Relaxed crystal structures

Ba4HfTi3O12 (I4mm), relaxed in r2SCAN+rVV10:
{"group": "I4mm", "cell": {"a": 8.042, "c": 8.14}, "sites": [["Ba", "8c", 0.2494, 0.2494, 0], ["Hf", "2a", 0, 0, 0.2527], ["Ti", "2a", 0, 0, 0.7511], ["Ti", "4b", 0, 0.5, 0.2381], ["O", "2a", 0, 0, -0.0013], ["O", "2a", 0, 0, 0.512], ["O", "4b", 0, 0.5, 0.0134], ["O", "8d", 0.2497, 0, 0.7549], ["O", "8d", 0.2574, 0, 0.2574]]}

Cr2TiO8 (P-3m1), relaxed in r2SCAN+rVV10:
{"group": "P-3m1", "cell": {"a": 5.46, "c": 5.643}, "sites": [["Cr", "2d", "1/3", "2/3", 0.2925], ["Ti", "1a", 0, 0, 0], ["O", "2d", "1/3", "2/3", 0.5705], ["O", "6i", 0.1672, 0.8328, 0.197]]}

CrTiMoO8 (P21/m), relaxed in r2SCAN+rVV10:
{"group": "P2_1/m", "cell": {"a": 9.55, "b": 5.513, "c": 5.727, "beta": 90.8}, "sites": [["Ti", "2e", 0.7554, 0.25, 0.0019], ["Cr", "2e", 0.0901, 0.25, 0.7186], ["Mo", "2e", 0.4106, 0.25, 0.295], ["O", "2e", 0.941, 0.25, 0.8625], ["O", "2e", 0.0621, 0.25, 0.4479], ["O", "4f", 0.8166, 0.5038, 0.2129], ["O", "2e", 0.5728, 0.25, 0.141], ["O", "2e", 0.4413, 0.25, 0.5885], ["O", "4f", 0.6934, 0.4923, 0.7796]]}

Cr3Ti2WO16 (P21/m), relaxed in r2SCAN+rVV10:
{"group": "P2_1/m", "cell": {"a": 18.883, "b": 5.473, "c": 5.701, "beta": 90.74}, "sites": [["Ti", "2e", 0.6304, 0.25, -0.0001], ["Ti", "2e", 0.8773, 0.75, -0.0012], ["W", "2e", 0.4556, 0.25, 0.2966], ["Cr", "2e", 0.7994, 0.25, 0.7159], ["Cr", "2e", 0.7084, 0.75, 0.2838], ["Cr", "2e", 0.0458, 0.75, 0.7152], ["O", "2e", 0.5376, 0.25, 0.1401], ["O", "2e", 0.4713, 0.25, 0.5954], ["O", "4f", 0.5986, 0.4922, 0.7776], ["O", "2e", 0.7246, 0.25, 0.8649], ["O", "2e", 0.7835, 0.25, 0.4454], ["O", "4f", 0.6609, 0.5035, 0.2149], ["O", "2e", 0.7839, 0.75, 0.1386], ["O", "2e", 0.7223, 0.75, 0.5557], ["O", "4f", 0.8468, 0.4983, 0.7821], ["O", "2e", 0.9705, 0.75, 0.8638], ["O", "2e", 0.0302, 0.75, 0.4445], ["O", "4f", 0.9071, 0.4979, 0.218]]}

Cr2TiO8 (C2/m), relaxed in r2SCAN+rVV10:
{"group": "C2/m", "cell": {"a": 9.278, "b": 5.473, "c": 5.593, "beta": 90.49}, "sites": [["Cr", "4i", 0.3204, 0, 0.7111], ["Ti", "2a", 0, 0, 0], ["O", "4i", 0.1426, 0, 0.7478], ["O", "4i", 0.35, 0, 0.4357], ["O", "8j", 0.1093, 0.2503, 0.1645]]}

Cr3Ti2WO16 (P-1), relaxed in r2SCAN+rVV10:
{"group": "P-1", "cell": {"a": 19.132, "b": 5.396, "c": 5.473, "alpha": 88.5, "beta": 90.69, "gamma": 87.93}, "sites": [["Ti", "2i", 0.6285, 0.2882, -0.0152], ["Ti", "2i", 0.8762, 0.7614, -0.0054], ["W", "2i", 0.4634, 0.2103, 0.3145], ["Cr", "2i", 0.7956, 0.258, 0.6972], ["Cr", "2i", 0.0433, 0.7346, 0.7076], ["Cr", "2i", 0.7089, 0.7906, 0.281], ["O", "2i", 0.79, 0.3069, 0.414], ["O", "2i", 0.7158, 0.2439, 0.8132], ["O", "2i", 0.6679, 0.0649, 0.2419], ["O", "2i", 0.6627, 0.574, 0.1462], ["O", "2i", 0.4707, 0.1617, 0.6337], ["O", "2i", 0.5428, 0.3, 0.1662], ["O", "2i", 0.5871, 0.5043, 0.7242], ["O", "2i", 0.5939, 1.001, 0.8268], ["O", "2i", 0.0376, 0.7837, 0.4244], ["O", "2i", 0.9635, 0.7186, 0.8236], ["O", "2i", 0.9138, 0.537, 0.2493], ["O", "2i", 0.9125, 0.0429, 0.1618], ["O", "2i", 0.7135, 0.7372, 0.5638], ["O", "2i", 0.7889, 0.8019, 0.1666], ["O", "2i", 0.8383, 0.9858, 0.741], ["O", "2i", 0.84, 0.4802, 0.8274]]}

TiTeO5 (P21/c), relaxed in r2SCAN+rVV10:
{"group": "P2_1/n", "cell": {"a": 12.539, "b": 4.727, "c": 5.336, "beta": 103.98}, "sites": [["Te", "4e", 0.1435, 0.2604, 0.2877], ["Ti", "4e", 0.6318, 0.7552, 0.2695], ["O", "4e", 0.0047, 0.0946, 0.2485], ["O", "4e", 0.1065, 0.4312, 0.9641], ["O", "4e", 0.6043, 0.9199, 0.9573], ["O", "4e", 0.2964, 0.4352, 0.3717], ["O", "4e", 0.7977, 0.9093, 0.3815]]}

Cr2TiO8 (P213), relaxed in r2SCAN+rVV10:
{"group": "P2_13", "cell": {"a": 8.547}, "sites": [["Ti", "4a", -0.005, -0.005, -0.005], ["Cr", "4a", 0.3209, 0.3209, 0.3209], ["Cr", "4a", 0.6244, 0.6244, 0.6244], ["O", "12b", 0.2067, 0.4081, 0.4518], ["O", "12b", 0.8117, 0.5871, 0.5825], ["O", "4a", 0.519, 0.519, 0.519], ["O", "4a", 0.2154, 0.2154, 0.2154]]}
